Relaxed structures from a DFT study of interstitial H near the interface of HfO2/SiO2 on Si0.75Ge0.25(001) strained to Si

They can include metastable forms and reference structures, such as a clean host or a free molecule. Learned potentials proposed many of the starting structures, and made any amorphous part.

A periodic cell (Ge22H5Hf33O130Si100, net moment 1 μB), relaxed in HSE06:
290
Lattice="10.8885 0 0 0 10.8885 0 1.0626 -0.3853 38.1647" pbc="T T T"
Si 4.247 3.905 0.03
O 2.803 3.128 0.117
O 8.235 8.2 0.146
H 4.28 5.373 0.23
Si 9.433 9.296 0.207
Si 1.675 1.959 0.346
Si 4.021 9.434 0.303
Si 7.163 7.013 0.405
Si 1.946 7.082 0.353
Si 7.451 1.837 0.509
Si 9.093 3.607 0.507
Ge 2.83 0.181 1.534
Si 0.192 8.188 1.529
Si 8.473 0.089 1.649
Si 5.636 2.834 1.646
Ge 5.534 8.213 1.646
Ge 10.923 2.811 1.774
Ge 8.275 5.443 1.754
Si 2.831 5.681 1.973
Si 4.266 1.45 2.978
Si 9.762 6.847 3.001
Si 1.483 9.626 2.955
Ge 6.965 9.659 2.983
Ge 1.407 4.24 3.149
Si 9.723 1.348 3.18
Si 6.869 4.169 3.154
Si 4.286 6.935 3.22
Si 5.572 0.101 4.399
Ge 2.883 2.788 4.407
Si 8.302 2.782 4.436
Ge 8.347 8.216 4.374
Si 2.858 8.338 4.421
Si 0.216 0.021 4.483
Si 10.978 5.583 4.539
Si 5.607 5.542 4.553
Si 1.536 1.423 5.842
Si 6.939 1.431 5.764
Si 4.213 4.171 5.813
Si 9.643 4.156 5.848
Si 1.52 6.939 5.776
Si 4.235 9.649 5.826
Si 9.7 9.579 5.786
Si 6.993 6.894 5.864
Ge 8.316 0.066 7.148
Si 2.914 0.123 7.219
Ge 5.569 2.776 7.162
Si 11.044 2.795 7.187
Si 8.337 5.536 7.228
Ge 2.858 5.555 7.177
Ge 11.021 8.215 7.198
Si 5.605 8.264 7.191
Si 9.691 1.427 8.549
Si 4.25 1.444 8.62
Si 1.497 4.171 8.563
Ge 6.935 4.175 8.582
Si 4.27 6.882 8.567
Si 9.678 6.86 8.626
Ge 1.522 9.627 8.575
Si 6.967 9.599 8.577
Si 10.986 0.061 9.935
Si 2.903 2.866 9.92
Si 5.649 0.086 9.95
Ge 8.311 2.753 9.971
Si 5.572 5.528 9.973
Si 11.052 5.506 9.967
Ge 2.917 8.23 9.979
Si 8.315 8.246 9.959
Si 1.511 1.456 11.139
Si 9.662 4.167 11.297
Si 1.517 6.858 11.347
Si 6.94 6.887 11.297
Si 4.337 9.613 11.303
Si 6.957 1.393 11.417
Si 4.257 4.173 11.383
Si 9.648 9.599 11.371
Ge 2.917 0.161 12.509
Ge 11.015 2.709 12.557
Ge 8.29 5.529 12.696
Si 2.931 5.588 12.725
Si 11.049 8.231 12.692
Si 8.292 0.024 12.816
Si 5.612 2.781 12.772
Ge 5.645 8.241 12.767
Ge 1.523 4.118 13.899
Si 1.61 9.64 13.873
Si 4.246 1.372 14.081
Si 9.733 1.36 14.073
Si 9.699 6.895 14.084
Si 6.947 4.147 14.157
Si 4.205 6.95 14.201
Ge 6.998 9.567 14.37
Si 2.601 2.538 15.235
Si 10.868 5.253 15.236
Si 0.512 0.213 15.302
Si 8.668 3.009 15.317
Si 3.223 8.806 15.343
Si 5.01 10.459 15.403
Si 5.811 5.79 15.458
Si 8.215 7.868 15.641
O 1.527 1.415 15.74
O 9.762 4.146 15.79
O 7.022 6.792 15.892
H 0.738 5.861 16.347
O 8.127 2.229 16.647
O 3.041 3.325 16.582
O 11.16 10.274 16.702
H 5.237 0.002 16.812
O 2.435 8.667 16.806
O 5.115 5.405 16.88
O 8.87 8.085 17.136
Si 1.247 9.383 17.666
Si 2.569 3.398 18.123
O 6.437 3.528 18.09
Si 7.837 2.719 18.159
O 1.046 3.99 18.227
O 10.023 5.926 18.176
Si 5.294 4.651 18.286
Si 9.769 7.512 18.366
O 11.193 8.275 18.371
O 9.201 3.484 18.633
O 2.66 1.921 18.743
O 3.801 4.237 18.794
Si 10.481 4.496 18.805
O 1.952 10.278 18.813
O 7.474 1.479 19.105
O 5.935 5.573 19.455
Si 2.056 0.761 19.667
O 8.998 7.745 19.8
O 11.442 1.26 20.044
O 6.669 10.053 20.122
Si 7.533 0.526 20.393
O 10.706 4.71 20.377
O 9.125 0.231 20.599
O 2.925 0.563 21.007
Si 6.382 5.169 20.961
Si 10.386 1.006 21.21
O 7.82 4.508 21.234
Si 9.188 7.965 21.396
Hf 6.002 8.77 21.444
O 5.278 4.139 21.587
O 6.382 6.636 21.671
O 7.068 1.188 21.782
O 3.248 5.733 21.826
O 10.355 8.915 21.782
Hf 9.705 4.435 21.987
O 4.164 8.197 22.048
O 10.03 2.385 22.058
O 9.308 6.548 22.231
O 7.845 8.541 22.212
O 2.855 3.122 22.323
Si 3.888 4.344 22.348
O 1.565 7.682 22.302
O 11.047 0.25 22.483
Si 3.021 7.161 22.53
O 5.413 10.23 22.723
Hf 3.142 1.003 22.918
O 11.281 4.775 23.303
Hf 0.706 9.207 23.287
O 2.602 9.932 23.431
Hf 7.576 6.604 23.494
Hf 6.585 0.813 23.67
O 4.894 1.901 23.722
O 1.594 1.785 23.87
O 3.845 4.571 24.002
O 6.475 4.971 23.982
Hf 10.444 1.51 24.103
O 8.858 4.829 24.101
O 8.413 1.944 24.156
O 3.351 7.178 24.202
O 5.882 7.567 24.221
Hf 1.849 3.796 24.324
Hf 4.451 9.16 24.279
O 11.471 7.792 24.815
Hf 10.433 5.996 24.884
O 8.738 7.4 24.945
O 10.654 10.573 24.88
O 6.244 10.111 25.031
O 3.733 0.279 25.222
Hf 7.504 3.568 25.169
Hf 5.049 5.874 25.153
O 11.015 3.027 25.409
O 1.385 5.446 25.608
O 6.579 1.634 25.672
Hf 4.543 2.144 25.849
O 2.722 2.966 26.037
O 5.591 3.96 26.087
Hf 2.17 7.273 26.162
O 3.726 8.73 26.182
O 6.714 6.214 26.489
O 3.764 5.981 26.669
O 8.634 9.712 26.672
O 9.798 5.945 26.762
Hf 8.318 7.526 26.944
Hf 10.552 10.381 26.932
Hf 6.853 10.586 26.891
O 1.479 0.726 27.002
O 1.299 9.071 27.026
O 7.997 3.703 27.062
Hf 3.039 10.421 27.072
O 9.95 1.406 27.184
Hf 0.956 2.665 27.305
O 4.704 0.856 27.496
O 6.527 8.774 27.713
Hf 6.529 4.867 28.061
O 1.961 6.855 28.222
O 9.989 7.87 28.185
O 7.283 1.081 28.316
O 10.402 3.859 28.348
Hf 8.891 2.445 28.524
O 2.257 3.746 28.465
O 4.923 3.638 28.634
Hf 3.396 5.427 28.657
O 8.04 6.12 28.71
Hf 9.972 5.798 28.906
O 5.235 6.354 29.007
O 2.792 9.669 29.033
O 10.645 10.268 29.008
Hf 0.849 8.447 29.127
Hf 5.609 1.817 29.32
O 0.942 1.818 29.497
Hf 5.798 8.29 29.549
O 7.327 3.409 29.556
O 5.42 10.429 29.79
O 3.743 1.453 30.043
Hf 2.373 2.923 30.34
O 11.088 6.867 30.267
O 9.29 1.803 30.411
O 2.899 5.056 30.538
O 7.414 8.181 30.528
Hf 10.919 0.419 30.713
Hf 3.633 10.313 30.684
O 9.576 4.572 30.909
O 0.925 9.281 31.029
O 4.45 8.438 31.065
O 5.906 2.362 31.347
Hf 7.964 3.146 31.552
O 1.944 0.764 31.749
O 1.098 3.608 31.833
Si 10.618 4.424 32.123
Si 7.747 8.329 32.099
O 3.554 3.314 32.175
O 7.094 4.829 32.229
Hf 11.193 7.791 32.296
O 9.924 -0.009 32.396
O 2.436 7.13 32.427
O 9.202 7.755 32.352
O 7.503 9.861 32.524
Si 4.853 2.474 32.578
Hf 2.561 5.109 32.637
O 7.876 1.607 32.792
O 11.281 5.736 32.774
O 4.247 1.004 32.948
O 6.532 7.499 32.889
O 3.192 9.743 32.868
Si 8.48 0.15 33.086
Si 2.73 0.378 33.137
O 4.757 5.866 33.106
Hf 4.089 7.881 33.124
O 9.796 3.522 33.229
Si 6.408 5.853 33.236
O 5.509 3.152 33.894
O 11.219 8.64 34.091
O 1.934 0.713 34.467
O 2.479 5.149 34.608
O 7.221 5.774 34.648
O 8.437 -0.04 34.715
Si 10.007 3.363 34.886
O 3.475 7.545 34.99
O 11.548 2.834 35.212
O 3.569 2.404 35.401
O 8.825 2.413 35.406
Si 5.206 2.549 35.377
O 9.639 4.829 35.443
O 9.305 7.386 35.407
O 6.241 1.283 35.455
Si 10.79 8.079 35.532
Si 2.005 1.916 35.565
Si 8.509 5.995 35.623
Si 2.492 6.4 35.632
Si 7.866 1.121 35.677
O 11.877 6.946 35.911
O 5.679 3.48 36.593
O 10.812 9.166 36.773
O 1.949 1.339 37.071
O 2.893 5.857 37.122
O 7.875 5.969 37.117
O 8.066 0.784 37.235
H 5.718 9.571 37.23
H 10.654 3.644 37.35
O 3.951 7.949 38.058

A periodic cell (Ge22H5Hf33O130Si100, net moment 1 μB), relaxed in HSE06:
290
Lattice="10.8885 0 0 0 10.8885 0 1.0626 -0.3853 38.1647" pbc="T T T"
O 2.807 2.781 0.11
Si 8.641 3.663 0.188
Si 4.047 3.837 0.241
O 8.318 8.142 0.171
Si 9.502 9.25 0.22
Si 1.529 1.809 0.346
Si 2.016 7.052 0.308
Si 4.037 9.426 0.307
Si 7.195 7.008 0.427
Si 7.444 1.671 0.513
Si 0.26 8.119 1.517
Ge 2.771 0.089 1.577
Si 5.654 2.724 1.625
Si 8.535 0.005 1.661
Si 3.087 5.498 1.653
Ge 5.57 8.213 1.658
Ge 10.9 2.851 1.795
Ge 8.312 5.398 1.772
Si 4.274 1.363 2.971
Ge 1.582 4.205 3.025
Si 9.838 6.773 2.985
Si 1.499 9.522 2.994
Ge 7.031 9.6 3.003
Si 6.899 4.074 3.129
Si 4.33 6.812 3.125
Si 9.746 1.324 3.167
Si 5.611 0.033 4.392
Ge 2.94 2.726 4.401
Si 8.327 2.716 4.436
Ge 8.408 8.135 4.368
Si 2.903 8.203 4.385
Si 0.237 -0.029 4.471
Si 0.22 5.495 4.462
Si 5.645 5.467 4.516
Si 1.575 1.361 5.819
Si 6.965 1.369 5.766
Si 4.262 4.112 5.807
Si 9.729 4.089 5.786
Si 7.038 6.813 5.835
Si 1.565 6.859 5.774
Si 4.282 9.542 5.781
Si 9.734 9.523 5.78
Ge 8.346 0.001 7.143
Si 2.96 0.038 7.174
Si 0.199 2.728 7.17
Ge 5.609 2.719 7.163
Ge 2.902 5.484 7.177
Si 8.409 5.464 7.181
Si 5.654 8.185 7.171
Ge 11.064 8.155 7.18
Si 9.73 1.364 8.533
Si 4.284 1.369 8.595
Si 1.535 4.102 8.554
Ge 7 4.116 8.556
Si 4.316 6.817 8.556
Si 9.718 6.798 8.604
Si 7.001 9.53 8.566
Ge 1.567 9.566 8.554
Si 5.683 0.024 9.936
Si 11.03 -0.001 9.916
Si 2.939 2.792 9.905
Si 8.354 8.181 9.945
Ge 8.355 2.692 9.961
Si 11.09 5.445 9.953
Si 5.628 5.465 9.951
Ge 2.96 8.172 9.965
Si 1.545 1.394 11.133
Si 9.698 4.111 11.288
Si 1.556 6.801 11.331
Si 6.978 6.828 11.288
Si 4.37 9.56 11.294
Si 6.992 1.335 11.402
Si 4.302 4.11 11.359
Si 9.689 9.539 11.354
Ge 2.952 0.106 12.508
Ge 11.05 2.654 12.548
Si 2.974 5.532 12.704
Ge 8.326 5.473 12.691
Si 11.088 8.174 12.68
Si 8.329 -0.032 12.799
Si 5.651 2.725 12.761
Ge 5.679 8.186 12.752
Ge 1.56 4.069 13.883
Si 1.639 9.588 13.87
Si 4.28 1.326 14.077
Si 9.759 1.31 14.065
Si 9.734 6.845 14.076
Si 6.976 4.098 14.153
Si 4.233 6.905 14.188
Ge 7.03 9.515 14.352
Si 2.632 2.495 15.23
Si 10.904 5.203 15.224
Si 0.54 0.168 15.291
Si 8.697 2.961 15.313
Si 3.252 8.764 15.345
Si 5.838 5.75 15.448
Si 5.047 10.409 15.393
Si 8.247 7.824 15.63
O 1.559 1.368 15.724
O 9.8 4.095 15.777
O 7.059 6.742 15.882
H 0.773 5.808 16.338
O 3.049 3.289 16.58
O 8.158 2.195 16.652
O 11.188 10.24 16.697
H 5.283 -0.052 16.802
O 2.472 8.648 16.815
O 5.124 5.389 16.868
O 8.895 8.061 17.124
Si 1.274 9.36 17.67
Si 2.581 3.374 18.122
O 6.462 3.527 18.062
Si 7.854 2.707 18.155
O 1.062 3.975 18.236
O 10.039 5.908 18.17
Si 5.309 4.636 18.276
Si 9.789 7.495 18.362
O 11.218 8.249 18.368
O 9.216 3.469 18.633
O 2.662 1.901 18.75
O 3.819 4.211 18.783
Si 10.495 4.482 18.808
O 1.959 10.261 18.825
O 7.467 1.485 19.114
O 5.939 5.558 19.449
Si 2.052 0.747 19.68
O 9.017 7.741 19.793
O 11.435 1.247 20.048
O 6.654 10.066 20.132
Si 7.521 0.536 20.407
O 10.706 4.707 20.381
O 9.112 0.241 20.614
O 2.913 0.567 21.027
Si 6.37 5.177 20.965
Si 10.377 1.015 21.219
O 7.809 4.522 21.248
Si 9.188 7.975 21.39
Hf 5.986 8.786 21.456
O 5.262 4.155 21.595
O 6.364 6.649 21.664
O 7.054 1.202 21.792
O 3.233 5.753 21.833
O 10.346 8.933 21.783
Hf 9.698 4.449 21.991
O 4.144 8.22 22.043
O 10.021 2.399 22.06
O 9.304 6.561 22.232
O 7.839 8.546 22.201
O 2.84 3.14 22.332
O 1.548 7.7 22.314
Si 3.873 4.363 22.356
O 11.034 0.267 22.498
Si 3.006 7.183 22.535
O 5.404 10.248 22.737
Hf 3.125 1.027 22.936
O 11.264 4.793 23.312
Hf 0.69 9.227 23.296
O 2.587 9.951 23.446
Hf 7.564 6.624 23.488
Hf 6.568 0.838 23.683
O 4.879 1.926 23.735
O 1.574 1.811 23.882
O 3.828 4.593 24.01
O 6.458 4.998 23.987
Hf 10.426 1.533 24.113
O 8.842 4.854 24.108
O 8.395 1.973 24.163
O 3.339 7.203 24.207
O 5.869 7.597 24.209
Hf 1.832 3.821 24.338
Hf 4.435 9.184 24.289
O 11.451 7.819 24.824
Hf 10.413 6.023 24.89
O 8.716 7.428 24.944
O 10.631 10.602 24.898
O 6.211 10.145 25.053
O 3.703 0.32 25.23
Hf 7.487 3.596 25.177
Hf 5.03 5.907 25.153
O 10.994 3.053 25.421
O 1.365 5.474 25.616
O 6.563 1.666 25.687
Hf 4.526 2.176 25.869
O 2.703 2.996 26.053
O 5.573 3.996 26.093
Hf 2.145 7.304 26.173
O 3.698 8.762 26.188
O 6.688 6.255 26.49
O 3.742 6.014 26.67
O 8.601 9.753 26.683
O 9.779 5.985 26.766
Hf 6.818 -0.258 26.914
Hf 8.292 7.565 26.944
O 1.449 0.76 27.02
O 1.272 9.107 27.036
Hf 10.519 10.415 26.952
O 7.975 3.739 27.071
Hf 3.011 10.457 27.074
O 9.921 1.442 27.206
Hf 0.928 2.697 27.322
O 4.683 0.885 27.509
O 6.495 8.81 27.72
Hf 6.502 4.903 28.057
O 1.932 6.886 28.229
O 9.966 7.918 28.184
O 7.252 1.126 28.342
O 10.378 3.9 28.361
Hf 8.864 2.485 28.542
O 2.233 3.769 28.482
O 4.9 3.665 28.629
Hf 3.368 5.452 28.654
O 8.018 6.156 28.703
Hf 9.949 5.843 28.909
O 5.207 6.382 29.004
O 2.765 9.701 29.035
O 10.613 10.313 29.032
Hf 0.824 8.495 29.138
Hf 5.587 1.868 29.363
O 0.913 1.852 29.521
Hf 5.757 8.318 29.547
O 7.29 3.45 29.571
O 5.397 10.47 29.809
O 3.723 1.494 30.06
O 11.059 6.921 30.275
O 9.26 1.857 30.43
Hf 2.347 2.954 30.365
O 2.887 5.089 30.538
O 7.37 8.177 30.524
Hf 10.884 0.469 30.745
Hf 3.603 10.352 30.683
O 9.536 4.636 30.91
O 0.897 9.342 31.045
O 4.406 8.467 31.055
O 5.846 2.484 31.405
Hf 7.922 3.223 31.562
O 1.939 0.831 31.763
O 1.054 3.671 31.824
Si 10.574 4.481 32.127
Si 7.707 8.389 32.086
O 3.5 3.37 32.225
O 7.073 4.908 32.25
Hf 11.156 7.849 32.304
O 9.87 0.076 32.436
O 2.393 7.197 32.422
O 9.168 7.838 32.355
O 7.455 9.938 32.437
Hf 2.509 5.171 32.619
Si 4.822 2.584 32.674
O 7.805 1.684 32.789
O 11.234 5.794 32.779
O 6.505 7.577 32.912
O 3.211 9.825 32.858
O 4.246 1.104 33.038
Si 8.395 0.221 33.072
O 4.73 5.939 33.098
Hf 4.054 7.937 33.12
Si 2.739 0.457 33.15
O 9.755 3.572 33.229
Si 6.376 5.928 33.252
O 5.423 3.296 34.011
O 11.195 8.69 34.101
O 1.918 0.764 34.468
O 2.455 5.185 34.58
O 8.223 0.002 34.687
O 7.174 5.838 34.67
Si 9.973 3.396 34.887
O 3.427 7.596 34.98
O 11.517 2.883 35.202
O 8.835 2.393 35.398
O 9.584 4.859 35.443
O 9.28 7.427 35.405
O 3.486 2.507 35.492
Si 5.11 2.765 35.536
Si 10.77 8.105 35.532
Si 1.949 1.946 35.585
Si 8.473 6.044 35.632
Si 2.458 6.432 35.604
Si 7.797 1.174 35.711
O 6.196 1.542 35.652
O 11.838 6.95 35.889
O 5.439 3.742 36.8
O 10.829 9.171 36.788
O 1.834 1.271 37.05
O 2.869 5.864 37.074
O 7.84 6.045 37.127
O 8.063 0.675 37.215
H 5.749 9.616 37.267
H 10.806 3.375 37.379
H 8.495 3.746 37.582
O 4.012 7.92 38.003

A periodic cell (Ge22H5Hf33O130Si100, charge -1), relaxed in HSE06:
290
Lattice="10.8885 0 0 0 10.8885 0 1.0626 -0.3853 38.1647" pbc="T T T"
O 2.974 2.883 0.044
Si 4.267 4.091 0.22
O 8.283 8.121 0.163
Si 9.447 9.248 0.231
Si 1.74 1.892 0.309
H 5.36 5.18 0.33
Si 4.045 9.381 0.317
Si 1.983 7.032 0.356
Si 7.163 6.954 0.398
Si 9.112 3.543 0.527
Si 7.45 1.8 0.55
Ge 2.828 0.102 1.543
Si 0.219 8.13 1.529
Ge 5.561 8.153 1.648
Si 8.487 0.037 1.652
Ge 0.094 2.754 1.746
Si 5.617 2.761 1.663
Si 3.016 5.446 1.698
Ge 8.267 5.377 1.746
Si 4.287 1.356 2.985
Si 9.774 6.779 2.979
Si 1.506 9.544 2.963
Ge 6.985 9.6 2.982
Ge 1.493 4.225 3.051
Si 4.285 6.789 3.123
Si 9.77 1.293 3.157
Si 6.888 4.072 3.153
Si 5.589 0.021 4.404
Ge 2.897 2.732 4.367
Si 8.343 2.712 4.424
Si 2.891 8.211 4.372
Ge 8.371 8.152 4.36
Si 0.24 -0.045 4.474
Si 0.146 5.508 4.478
Si 5.624 5.469 4.521
Si 6.966 1.362 5.749
Si 1.565 1.365 5.818
Si 4.232 4.101 5.787
Si 9.698 4.089 5.81
Si 7.011 6.822 5.837
Si 1.54 6.862 5.756
Si 4.259 9.538 5.793
Si 9.719 9.517 5.774
Ge 8.338 0.001 7.139
Ge 5.593 2.712 7.139
Si 2.942 0.041 7.178
Si 11.075 2.728 7.173
Ge 2.881 5.483 7.159
Si 8.375 5.468 7.188
Ge 11.046 8.149 7.176
Si 5.632 8.185 7.18
Si 9.715 1.366 8.534
Si 4.274 1.37 8.589
Si 1.522 4.105 8.552
Ge 6.966 4.114 8.55
Si 4.291 6.812 8.553
Si 9.7 6.796 8.604
Si 6.987 9.533 8.564
Ge 1.545 9.567 8.551
Si 5.67 0.025 9.935
Si 11.012 0 9.918
Si 2.928 2.794 9.9
Si 8.338 8.182 9.944
Ge 8.333 2.695 9.953
Si 11.074 5.446 9.952
Si 5.601 5.463 9.952
Ge 2.939 8.172 9.961
Si 1.532 1.395 11.129
Si 9.681 4.111 11.283
Si 1.538 6.803 11.332
Si 6.96 6.827 11.283
Si 4.353 9.559 11.289
Si 6.977 1.337 11.402
Si 4.283 4.11 11.363
Si 9.672 9.54 11.355
Ge 2.937 0.106 12.505
Ge 11.035 2.655 12.544
Si 2.956 5.533 12.707
Ge 8.31 5.475 12.686
Ge 5.662 8.186 12.749
Si 11.072 8.177 12.681
Si 8.315 -0.029 12.8
Si 5.635 2.727 12.762
Ge 1.542 4.069 13.885
Si 1.625 9.59 13.872
Si 4.265 1.326 14.077
Si 9.746 1.313 14.065
Si 9.717 6.846 14.075
Si 6.962 4.1 14.151
Si 4.219 6.905 14.19
Ge 7.015 9.516 14.35
Si 2.618 2.495 15.229
Si 10.887 5.205 15.223
Si 0.528 0.172 15.293
Si 8.684 2.965 15.311
Si 3.24 8.765 15.344
Si 5.827 5.751 15.447
Si 5.032 10.41 15.392
Si 8.232 7.826 15.628
O 1.546 1.371 15.737
O 9.784 4.098 15.788
O 7.045 6.744 15.894
H 0.754 5.811 16.34
O 3.042 3.287 16.582
O 8.143 2.201 16.654
O 11.176 10.245 16.704
H 5.265 -0.054 16.803
O 2.461 8.649 16.82
O 5.118 5.383 16.871
O 8.883 8.062 17.126
Si 1.264 9.363 17.67
Si 2.574 3.375 18.122
O 6.452 3.523 18.086
Si 7.848 2.707 18.157
O 1.055 3.975 18.24
O 10.03 5.91 18.18
Si 5.301 4.637 18.28
Si 9.779 7.499 18.361
O 11.208 8.252 18.373
O 9.21 3.469 18.64
O 2.656 1.903 18.758
O 3.81 4.212 18.789
Si 10.488 4.483 18.81
O 1.949 10.262 18.831
O 7.471 1.479 19.114
O 5.93 5.563 19.453
Si 2.045 0.747 19.682
O 9.009 7.747 19.796
O 11.43 1.248 20.055
O 6.652 10.065 20.137
Si 7.519 0.536 20.409
O 10.703 4.705 20.384
O 9.108 0.24 20.624
O 2.907 0.566 21.03
Si 6.369 5.18 20.966
Si 10.374 1.016 21.226
O 7.808 4.522 21.247
Si 9.185 7.978 21.391
Hf 5.985 8.786 21.461
O 5.262 4.158 21.598
O 6.367 6.651 21.667
O 7.048 1.205 21.792
O 3.231 5.754 21.834
O 10.346 8.932 21.787
Hf 9.697 4.45 21.994
O 4.14 8.219 22.034
O 10.02 2.4 22.066
O 9.301 6.562 22.231
O 7.839 8.55 22.207
O 2.841 3.141 22.335
O 1.546 7.698 22.318
Si 3.872 4.365 22.359
O 11.03 0.267 22.504
Si 3.006 7.184 22.536
O 5.399 10.25 22.739
Hf 3.125 1.026 22.939
O 11.265 4.795 23.313
Hf 0.688 9.227 23.301
O 2.585 9.949 23.446
Hf 7.567 6.628 23.493
Hf 6.568 0.839 23.684
O 4.88 1.928 23.733
O 1.574 1.81 23.882
O 3.828 4.597 24.011
O 6.459 5.002 23.984
Hf 10.427 1.532 24.123
O 8.843 4.856 24.109
O 8.396 1.971 24.163
O 3.342 7.208 24.206
O 5.869 7.601 24.208
Hf 1.832 3.821 24.34
Hf 4.433 9.189 24.295
O 11.453 7.818 24.828
Hf 10.415 6.023 24.896
O 8.721 7.43 24.946
O 10.634 10.598 24.899
O 6.216 10.145 25.051
O 3.706 0.316 25.226
Hf 7.485 3.598 25.177
Hf 5.033 5.908 25.155
O 10.998 3.055 25.422
O 1.369 5.475 25.617
O 6.564 1.668 25.683
Hf 4.527 2.175 25.867
O 2.706 2.994 26.051
O 5.573 3.995 26.087
Hf 2.151 7.304 26.179
O 3.703 8.764 26.192
O 6.693 6.254 26.487
O 3.748 6.015 26.67
O 8.603 9.753 26.683
O 9.782 5.986 26.77
Hf 6.819 -0.259 26.916
O 1.454 0.759 27.015
Hf 8.297 7.567 26.95
O 1.278 9.108 27.038
Hf 10.522 10.413 26.959
O 7.98 3.744 27.065
Hf 3.013 10.456 27.085
O 9.924 1.441 27.197
Hf 0.934 2.697 27.329
O 4.69 0.881 27.501
O 6.497 8.811 27.72
Hf 6.509 4.907 28.064
O 1.947 6.894 28.23
O 9.97 7.922 28.184
O 7.259 1.128 28.334
O 10.381 3.902 28.354
Hf 8.87 2.486 28.539
O 2.238 3.777 28.476
O 4.906 3.674 28.626
Hf 3.38 5.457 28.663
O 8.02 6.168 28.706
Hf 9.953 5.842 28.92
O 5.219 6.388 29.008
O 2.767 9.714 29.045
O 10.619 10.315 29.029
Hf 0.828 8.495 29.145
Hf 5.592 1.868 29.357
O 0.914 1.857 29.509
O 7.301 3.457 29.559
Hf 5.771 8.328 29.56
O 5.409 10.48 29.806
O 3.721 1.498 30.037
O 11.07 6.915 30.267
O 9.266 1.858 30.42
Hf 2.349 2.96 30.362
O 2.887 5.091 30.536
O 7.391 8.227 30.529
Hf 10.89 0.469 30.748
Hf 3.618 10.364 30.696
O 9.551 4.638 30.898
O 0.885 9.337 31.046
O 4.416 8.478 31.055
O 5.856 2.461 31.376
Hf 7.93 3.22 31.563
O 1.932 0.823 31.752
O 1.062 3.664 31.825
Si 10.583 4.478 32.122
Si 7.721 8.393 32.101
O 3.513 3.361 32.2
O 7.059 4.91 32.194
O 9.18 7.826 32.347
Hf 11.17 7.848 32.323
O 9.877 0.086 32.433
O 2.406 7.188 32.423
O 7.474 9.93 32.504
Si 4.829 2.559 32.647
Hf 2.528 5.162 32.638
O 7.81 1.68 32.778
O 11.246 5.791 32.771
O 6.503 7.569 32.888
O 3.189 9.808 32.854
O 4.24 1.069 32.967
Si 8.415 0.232 33.103
Si 2.726 0.444 33.148
O 4.734 5.931 33.093
Hf 4.059 7.932 33.137
O 9.755 3.567 33.212
Si 6.384 5.917 33.227
O 5.453 3.263 33.959
O 11.208 8.727 34.092
O 1.911 0.756 34.464
O 2.452 5.2 34.587
O 7.228 5.827 34.609
O 8.284 0.062 34.722
Si 9.982 3.413 34.885
O 3.443 7.589 34.985
O 11.51 2.864 35.2
O 9.29 7.459 35.343
O 3.489 2.516 35.385
O 8.786 2.492 35.408
O 9.656 4.901 35.397
Si 5.115 2.771 35.508
Si 10.771 8.139 35.528
O 6.188 1.526 35.624
Si 1.97 1.953 35.58
Si 8.517 6.058 35.585
Si 2.458 6.439 35.628
Si 7.797 1.233 35.732
O 11.842 6.984 35.864
O 5.452 3.801 36.675
O 10.797 9.181 36.795
O 1.93 1.315 37.056
O 2.833 5.869 37.096
O 7.902 6.026 37.062
O 8.097 0.797 37.241
H 10.616 3.576 37.346
H 5.75 9.534 37.253
O 3.979 7.901 38.04
